Relaxed structures: Pm-3m NdZn(111) on P63/mmc Mg(0001)

7 cells of NdZn(111) on 19 of Mg(0001), with [12-3] along [7-810]; the film is strained by +0.2% and +0.2% in the plane and −0.1% along its normal. The learned potential PET-MAD placed the film on the substrate, for up to three pairs of terminations. DFT then relaxed up to 6 Å on each side of the interface, with the rest of the substrate held and the rest of the film rigid, and the same atoms of each slab alone.

The interface (95 Mg, 42 Nd and 42 Zn atoms), relaxed in r2SCAN+rVV10:
179
Lattice="-1.5709 -13.6042 0 10.9962 -8.1625 0 0 0 38.4" pbc="T T F"
Mg 6.284 -18.139 7.128
Mg 9.425 -18.139 7.128
Mg 1.571 -15.418 7.128
Mg 4.713 -15.418 7.128
Mg 7.855 -15.418 7.128
Mg 0 -12.697 7.128
Mg 3.142 -12.697 7.128
Mg 6.284 -12.697 7.128
Mg 9.425 -12.697 7.128
Mg 1.571 -9.976 7.128
Mg 4.713 -9.976 7.128
Mg 7.855 -9.976 7.128
Mg 0 -7.255 7.128
Mg 3.142 -7.255 7.128
Mg 6.284 -7.255 7.128
Mg 9.425 -7.255 7.128
Mg 1.571 -4.534 7.128
Mg 4.713 -4.534 7.128
Mg 0 -1.814 7.128
Mg 9.427 -19.954 9.744
Mg 4.714 -17.233 9.744
Mg 7.856 -17.233 9.744
Mg 0.001 -14.512 9.744
Mg 3.143 -14.512 9.744
Mg 6.285 -14.512 9.744
Mg 9.427 -14.512 9.744
Mg 1.572 -11.791 9.744
Mg 4.714 -11.791 9.744
Mg 7.856 -11.791 9.744
Mg 0.001 -9.07 9.744
Mg 3.143 -9.07 9.744
Mg 6.285 -9.071 9.744
Mg 9.427 -9.071 9.744
Mg 1.572 -6.35 9.744
Mg 4.714 -6.35 9.744
Mg 7.856 -6.35 9.744
Mg 0.001 -3.629 9.744
Mg 3.143 -3.629 9.744
Mg 6.283 -18.139 12.341
Mg 9.425 -18.139 12.341
Mg 1.571 -15.418 12.341
Mg 4.713 -15.418 12.341
Mg 7.854 -15.418 12.341
Mg 0 -12.697 12.341
Mg 3.142 -12.697 12.341
Mg 6.283 -12.697 12.341
Mg 9.425 -12.697 12.341
Mg 1.571 -9.976 12.341
Mg 4.713 -9.976 12.341
Mg 7.854 -9.976 12.341
Mg 0 -7.256 12.341
Mg 3.142 -7.256 12.341
Mg 6.283 -7.256 12.341
Mg 9.425 -7.256 12.341
Mg 1.571 -4.535 12.341
Mg 4.713 -4.535 12.341
Mg 0 -1.814 12.341
Mg 4.691 -17.23 14.866
Mg 7.854 -17.207 14.925
Mg 0.014 -14.476 14.932
Mg 3.135 -14.514 14.928
Mg 9.404 -14.531 14.93
Mg 4.725 -11.819 14.906
Mg 0.023 -9.093 14.904
Mg 3.102 -9.078 14.918
Mg 6.281 -9.056 14.926
Mg 9.399 -9.059 14.93
Mg 7.866 -6.373 14.922
Mg 1.617 -6.304 14.887
Mg 4.758 -6.341 14.925
Mg 0.019 -3.656 14.94
Mg 9.411 -19.954 14.991
Mg 6.301 -14.527 15.001
Mg 1.58 -11.76 15.004
Mg 7.839 -11.787 14.972
Mg 3.116 -3.6 14.986
Mg 6.267 -18.123 17.327
Mg 4.671 -10.003 17.348
Mg 0.131 -7.25 17.287
Mg 3.235 -7.284 17.399
Mg -0.033 -1.83 17.363
Mg 9.402 -18.015 17.473
Mg 4.66 -15.471 17.451
Mg 3.143 -12.742 17.498
Mg 9.446 -12.732 17.475
Mg 4.672 -4.572 17.488
Mg 1.615 -15.388 17.614
Mg -0.022 -12.644 17.627
Mg 7.775 -9.996 17.609
Mg 6.32 -7.183 17.65
Mg 6.28 -12.698 17.68
Mg 9.459 -7.292 17.692
Mg 1.481 -4.47 17.922
Mg 7.78 -15.477 18.002
Mg 1.693 -9.854 18.462
Zn 4.827 -17.249 19.582
Zn 4.343 -11.618 19.611
Zn 1.46 -1.457 19.646
Zn 7.762 -8.242 19.726
Zn 8.26 -13.333 19.781
Zn -0.737 -10.739 19.793
Zn 2.265 -6.549 19.752
Nd 7.175 -18.965 20.431
Nd 9.69 -10.637 20.443
Nd 4.679 -8.724 20.413
Nd -0.524 -7.519 20.412
Nd 5.532 -14.33 20.541
Nd 1.458 -12.603 20.58
Nd 3.519 -3.819 20.559
Zn 9.277 -21.288 20.831
Zn 6.656 -11.311 20.97
Zn 5.8 -6.022 21.334
Zn 1.686 -9.574 21.494
Zn 0.675 -4.786 21.485
Zn 7.784 -16.12 21.693
Zn 2.852 -14.853 21.866
Nd 4.962 -16.998 22.736
Nd 8.687 -13.29 22.717
Nd 3.914 -11.741 22.696
Nd -1.128 -10.398 22.728
Nd 7.666 -8.363 22.678
Nd 2.727 -6.793 22.717
Nd 1.424 -1.733 22.702
Zn -0.248 -7.434 23.592
Zn 6.941 -19.135 23.747
Zn 5.828 -14.101 23.72
Zn 0.967 -12.543 23.718
Zn 3.568 -3.881 23.738
Zn 9.629 -10.542 23.812
Zn 4.749 -8.963 23.755
Nd 8.975 -21.311 24.728
Nd 7.853 -16.258 24.728
Nd 2.916 -14.704 24.728
Nd 6.731 -11.205 24.728
Nd 1.794 -9.651 24.728
Nd 5.609 -6.152 24.728
Nd 0.672 -4.598 24.728
Zn 4.936 -16.906 25.781
Zn 8.751 -13.408 25.781
Zn 3.814 -11.853 25.781
Zn -1.123 -10.298 25.781
Zn 7.629 -8.355 25.781
Zn 2.692 -6.8 25.781
Zn 1.57 -1.747 25.781
Nd 6.955 -19.111 26.88
Nd 5.833 -14.058 26.88
Nd 0.896 -12.503 26.88
Nd 9.648 -10.56 26.88
Nd 4.711 -9.005 26.88
Nd -0.226 -7.45 26.88
Nd 3.589 -3.952 26.88
Zn 8.981 -21.311 28.015
Zn 7.859 -16.258 28.015
Zn 2.922 -14.704 28.015
Zn 6.737 -11.205 28.015
Zn 1.8 -9.65 28.015
Zn 5.615 -6.152 28.015
Zn 0.678 -4.598 28.015
Nd 4.946 -16.91 29.03
Nd 8.761 -13.412 29.03
Nd 3.824 -11.858 29.03
Nd -1.113 -10.303 29.03
Nd 7.639 -8.359 29.03
Nd 2.702 -6.804 29.03
Nd 1.58 -1.752 29.03
Zn 6.967 -19.118 30.157
Zn 5.845 -14.065 30.157
Zn 0.907 -12.51 30.157
Zn 9.66 -10.567 30.157
Zn 4.723 -9.012 30.157
Zn -0.215 -7.457 30.157
Zn 3.6 -3.959 30.157
Nd 8.99 -21.326 31.1
Nd 7.868 -16.273 31.1
Nd 2.931 -14.718 31.1
Nd 6.746 -11.22 31.1
Nd 1.809 -9.665 31.1
Nd 5.624 -6.167 31.1
Nd 0.687 -4.612 31.1

The strained slab of Pm-3m NdZn(111) alone (42 Nd and 42 Zn atoms), relaxed in r2SCAN+rVV10:
84
Lattice="-1.5709 -13.6042 0 10.9962 -8.1625 0 0 0 25.6" pbc="T T F"
Zn 8.599 -13.257 7.232
Zn 4.152 -11.838 7.223
Zn 7.621 -8.504 7.192
Zn 4.938 -17.189 7.261
Zn -1.012 -10.328 7.279
Zn 2.59 -6.825 7.253
Zn 1.677 -1.599 7.267
Nd 7.059 -19.259 7.932
Nd 5.807 -14.283 7.918
Nd 1.134 -12.422 7.911
Nd 9.773 -10.539 7.94
Nd -0.342 -7.382 7.905
Nd 3.551 -3.968 7.928
Nd 4.698 -8.94 7.961
Zn 6.756 -11.281 8.514
Zn 9.214 -21.315 8.793
Zn 1.75 -9.52 8.832
Zn 5.671 -6.116 8.832
Zn 7.857 -16.394 8.916
Zn 2.908 -14.751 8.918
Zn 0.684 -4.638 8.927
Nd 4.958 -16.95 10.122
Nd 8.718 -13.414 10.09
Nd 3.91 -11.848 10.093
Nd -1.064 -10.331 10.128
Nd 7.684 -8.428 10.081
Nd 2.733 -6.805 10.124
Nd 1.608 -1.773 10.13
Zn -0.196 -7.444 11.03
Zn 6.993 -19.135 11.062
Zn 5.852 -14.113 11.098
Zn 0.974 -12.532 11.053
Zn 9.714 -10.592 11.11
Zn 4.752 -8.993 11.118
Zn 3.625 -3.962 11.075
Nd 9.02 -21.332 12.138
Nd 7.897 -16.279 12.138
Nd 2.96 -14.724 12.138
Nd 6.775 -11.226 12.138
Nd 1.838 -9.671 12.138
Nd 5.653 -6.173 12.138
Nd 0.716 -4.618 12.138
Zn 4.98 -16.927 13.192
Zn 8.795 -13.429 13.192
Zn 3.858 -11.874 13.192
Zn -1.079 -10.319 13.192
Zn 7.673 -8.376 13.192
Zn 2.736 -6.821 13.192
Zn 1.614 -1.768 13.192
Nd 7 -19.132 14.29
Nd 5.878 -14.079 14.29
Nd 0.941 -12.524 14.29
Nd 9.693 -10.581 14.29
Nd 4.756 -9.026 14.29
Nd -0.182 -7.471 14.29
Nd 3.633 -3.973 14.29
Zn 9.025 -21.332 15.425
Zn 7.904 -16.279 15.425
Zn 2.966 -14.724 15.425
Zn 6.781 -11.226 15.425
Zn 1.844 -9.671 15.425
Zn 5.659 -6.173 15.425
Zn 0.722 -4.618 15.425
Nd 4.99 -16.931 16.44
Nd 8.805 -13.433 16.44
Nd 3.868 -11.878 16.44
Nd -1.069 -10.323 16.44
Nd 7.683 -8.38 16.44
Nd 2.746 -6.825 16.44
Nd 1.624 -1.772 16.44
Zn 7.011 -19.139 17.567
Zn 5.889 -14.086 17.567
Zn 0.952 -12.531 17.567
Zn 9.704 -10.588 17.567
Zn 4.767 -9.033 17.567
Zn -0.17 -7.478 17.567
Zn 3.645 -3.98 17.567
Nd 9.034 -21.347 18.51
Nd 7.912 -16.294 18.51
Nd 2.975 -14.739 18.51
Nd 6.79 -11.241 18.51
Nd 1.853 -9.686 18.51
Nd 5.668 -6.188 18.51
Nd 0.731 -4.633 18.51

The interface (95 Mg, 42 Nd and 42 Zn atoms), relaxed in r2SCAN+rVV10:
179
Lattice="-1.5709 -13.6042 0 10.9962 -8.1625 0 0 0 38.4" pbc="T T F"
Mg 6.284 -18.139 7.041
Mg 9.425 -18.139 7.041
Mg 1.571 -15.418 7.041
Mg 4.713 -15.418 7.041
Mg 7.855 -15.418 7.041
Mg 0 -12.697 7.041
Mg 3.142 -12.697 7.041
Mg 6.284 -12.697 7.041
Mg 9.425 -12.697 7.041
Mg 1.571 -9.976 7.041
Mg 4.713 -9.976 7.041
Mg 7.855 -9.976 7.041
Mg 0 -7.255 7.041
Mg 3.142 -7.255 7.041
Mg 6.284 -7.255 7.041
Mg 9.425 -7.255 7.041
Mg 1.571 -4.534 7.041
Mg 4.713 -4.534 7.041
Mg 0 -1.814 7.041
Mg 9.427 -19.954 9.657
Mg 4.714 -17.233 9.657
Mg 7.856 -17.233 9.657
Mg 0.001 -14.512 9.657
Mg 3.143 -14.512 9.657
Mg 6.285 -14.512 9.657
Mg 9.427 -14.512 9.657
Mg 1.572 -11.791 9.657
Mg 4.714 -11.791 9.657
Mg 7.856 -11.791 9.657
Mg 0.001 -9.07 9.657
Mg 3.143 -9.07 9.657
Mg 6.285 -9.071 9.657
Mg 9.427 -9.071 9.657
Mg 1.572 -6.35 9.657
Mg 4.714 -6.35 9.657
Mg 7.856 -6.35 9.657
Mg 0.001 -3.629 9.657
Mg 3.143 -3.629 9.657
Mg 6.283 -18.139 12.254
Mg 9.425 -18.139 12.254
Mg 1.571 -15.418 12.254
Mg 4.713 -15.418 12.254
Mg 7.854 -15.418 12.254
Mg 0 -12.697 12.254
Mg 3.142 -12.697 12.254
Mg 6.283 -12.697 12.254
Mg 9.425 -12.697 12.254
Mg 1.571 -9.976 12.254
Mg 4.713 -9.976 12.254
Mg 7.854 -9.976 12.254
Mg 0 -7.256 12.254
Mg 3.142 -7.256 12.254
Mg 6.283 -7.256 12.254
Mg 9.425 -7.256 12.254
Mg 1.571 -4.535 12.254
Mg 4.713 -4.535 12.254
Mg 0 -1.814 12.254
Mg 9.37 -19.927 14.796
Mg 4.728 -17.246 14.784
Mg -0.011 -14.65 14.831
Mg 6.326 -14.535 14.77
Mg 3 -14.416 14.773
Mg 7.834 -11.9 14.818
Mg 6.288 -9.054 14.776
Mg 3.071 -8.988 14.809
Mg 1.59 -6.36 14.783
Mg 3.275 -3.561 14.762
Mg 7.872 -17.217 14.906
Mg 4.737 -11.901 14.899
Mg 1.652 -11.699 14.865
Mg 9.504 -9.043 14.859
Mg -0.078 -3.639 14.925
Mg 9.448 -14.517 14.965
Mg -0.02 -9.126 15.053
Mg 7.873 -6.399 15.106
Mg 4.728 -6.316 15.146
Mg 4.575 -15.191 17.018
Mg -0.03 -12.754 17.016
Mg 1.83 -4.478 17.04
Mg 7.923 -10.127 17.095
Mg 4.562 -9.969 17.087
Mg 6.204 -17.888 17.389
Mg 0.157 -7.146 17.459
Mg 7.668 -15.187 17.603
Mg 9.198 -18.39 17.785
Mg 3.222 -7.188 17.878
Mg 0.155 -1.944 17.935
Mg 2.99 -12.544 18.044
Mg 6.296 -7.608 17.962
Mg 9.445 -7.545 18.044
Mg 1.644 -15.337 18.196
Mg 9.637 -12.83 18.213
Mg 6.156 -12.388 18.209
Mg 1.247 -9.939 18.226
Mg 4.881 -4.43 18.178
Nd 4.728 -14.848 20.077
Nd -0.163 -12.86 20.06
Nd 4.029 -9.69 20.136
Zn 1.629 -7.581 20.136
Nd 2.051 -4.47 20.085
Nd 9.557 -16.071 20.177
Nd 8.43 -10.444 20.154
Zn 7.663 -13.634 20.308
Nd 7.586 -5.7 20.259
Zn 8.899 -18.872 21.014
Zn 2.809 -12.43 21.028
Zn 0.395 -2.113 20.968
Zn 5.191 -3.898 21.066
Zn 6.558 -8.39 21.226
Nd 4.182 -6.65 21.919
Nd 1.751 -15.181 22.089
Nd 10.37 -13.195 22.062
Nd 5.725 -11.813 22.104
Nd 0.821 -10.013 22.05
Nd 6.723 -16.611 22.212
Nd 9.525 -8.093 22.193
Zn 9.664 -16.099 23.209
Zn 4.625 -14.498 23.167
Zn -0.157 -12.884 23.159
Zn 8.561 -10.972 23.196
Zn 3.659 -9.492 23.177
Zn 7.197 -6.048 23.158
Zn 2.434 -4.386 23.162
Nd 8.725 -18.904 24.148
Nd 3.785 -17.402 24.164
Nd 7.627 -13.849 24.22
Nd 2.71 -12.301 24.191
Nd 6.491 -8.811 24.194
Nd 1.566 -7.246 24.155
Nd 0.46 -2.181 24.162
Zn 6.729 -16.708 25.177
Zn 1.792 -15.153 25.177
Zn 5.607 -11.655 25.177
Zn 0.67 -10.1 25.177
Zn 9.422 -8.156 25.177
Zn 4.485 -6.602 25.177
Zn -0.452 -5.047 25.177
Nd 9.647 -16.06 26.23
Nd 4.71 -14.505 26.23
Nd -0.227 -12.95 26.23
Nd 8.525 -11.007 26.23
Nd 3.588 -9.452 26.23
Nd 7.403 -5.954 26.23
Nd 2.466 -4.399 26.23
Zn 8.751 -18.915 27.433
Zn 3.814 -17.36 27.433
Zn 7.629 -13.862 27.433
Zn 2.692 -12.307 27.433
Zn 6.507 -8.809 27.433
Zn 1.57 -7.254 27.433
Zn 0.448 -2.201 27.433
Nd 6.73 -16.715 28.335
Nd 1.793 -15.161 28.335
Nd 5.608 -11.662 28.335
Nd 0.67 -10.108 28.335
Nd 9.423 -8.164 28.335
Nd 4.486 -6.609 28.335
Nd -0.452 -5.055 28.335
Zn 9.642 -16.072 29.654
Zn 4.705 -14.518 29.654
Zn -0.232 -12.963 29.654
Zn 8.52 -11.019 29.654
Zn 3.583 -9.465 29.654
Zn 7.398 -5.966 29.654
Zn 2.461 -4.412 29.654
Nd 8.743 -18.924 30.756
Nd 3.806 -17.369 30.756
Nd 7.621 -13.871 30.756
Nd 2.684 -12.316 30.756
Nd 6.499 -8.818 30.756
Nd 1.562 -7.263 30.756
Nd 0.44 -2.21 30.756
Zn 6.724 -16.721 31.253
Zn 1.787 -15.166 31.253
Zn 5.602 -11.668 31.253
Zn 0.665 -10.114 31.253
Zn 9.417 -8.17 31.253
Zn 4.48 -6.615 31.253
Zn -0.457 -5.061 31.253

The strained slab of Pm-3m NdZn(111) alone (42 Nd and 42 Zn atoms), relaxed in r2SCAN+rVV10:
84
Lattice="-1.5709 -13.6042 0 10.9962 -8.1625 0 0 0 25.6" pbc="T T F"
Nd 9.639 -16.049 7.297
Nd 4.694 -14.495 7.298
Nd -0.242 -12.938 7.297
Nd 8.522 -11.005 7.297
Nd 3.577 -9.443 7.296
Nd 7.387 -5.957 7.297
Nd 2.457 -4.395 7.296
Zn 8.746 -18.895 8.253
Zn 3.813 -17.343 8.253
Zn 7.626 -13.846 8.255
Zn 2.688 -12.287 8.254
Zn 6.506 -8.798 8.255
Zn 1.569 -7.237 8.257
Zn 0.45 -2.183 8.254
Nd 6.715 -16.707 9.37
Nd 1.778 -15.151 9.37
Nd 5.594 -11.653 9.37
Nd 0.656 -10.098 9.37
Nd 9.409 -8.155 9.37
Nd 4.472 -6.6 9.37
Nd -0.465 -5.044 9.37
Zn 9.633 -16.061 10.333
Zn 4.695 -14.507 10.334
Zn -0.242 -12.951 10.333
Zn 8.511 -11.009 10.334
Zn 3.574 -9.453 10.333
Zn 7.388 -5.956 10.334
Zn 2.452 -4.401 10.333
Nd 8.742 -18.901 11.488
Nd 3.804 -17.346 11.488
Nd 7.62 -13.849 11.488
Nd 2.683 -12.293 11.488
Nd 6.498 -8.796 11.489
Nd 1.561 -7.24 11.49
Nd 0.44 -2.186 11.489
Zn 6.721 -16.698 12.434
Zn 1.784 -15.143 12.434
Zn 5.599 -11.645 12.434
Zn 0.662 -10.09 12.434
Zn 9.414 -8.147 12.434
Zn 4.477 -6.592 12.434
Zn -0.46 -5.037 12.434
Nd 9.638 -16.05 13.487
Nd 4.701 -14.495 13.487
Nd -0.236 -12.94 13.487
Nd 8.516 -10.997 13.487
Nd 3.579 -9.442 13.487
Nd 7.394 -5.944 13.487
Nd 2.457 -4.389 13.487
Zn 8.742 -18.905 14.69
Zn 3.806 -17.35 14.69
Zn 7.62 -13.852 14.69
Zn 2.683 -12.297 14.69
Zn 6.498 -8.799 14.69
Zn 1.561 -7.244 14.69
Zn 0.439 -2.191 14.69
Nd 6.721 -16.706 15.591
Nd 1.784 -15.151 15.591
Nd 5.599 -11.652 15.591
Nd 0.662 -10.098 15.591
Nd 9.414 -8.154 15.591
Nd 4.477 -6.6 15.591
Nd -0.46 -5.045 15.591
Zn 9.633 -16.062 16.911
Zn 4.696 -14.508 16.911
Zn -0.241 -12.953 16.911
Zn 8.511 -11.01 16.911
Zn 3.574 -9.455 16.911
Zn 7.389 -5.957 16.911
Zn 2.452 -4.402 16.911
Nd 8.735 -18.914 18.012
Nd 3.798 -17.359 18.012
Nd 7.613 -13.861 18.012
Nd 2.675 -12.306 18.012
Nd 6.49 -8.808 18.012
Nd 1.553 -7.253 18.012
Nd 0.431 -2.201 18.012
Zn 6.715 -16.712 18.509
Zn 1.778 -15.157 18.509
Zn 5.593 -11.659 18.509
Zn 0.656 -10.104 18.509
Zn 9.408 -8.16 18.509
Zn 4.471 -6.606 18.509
Zn -0.466 -5.051 18.509
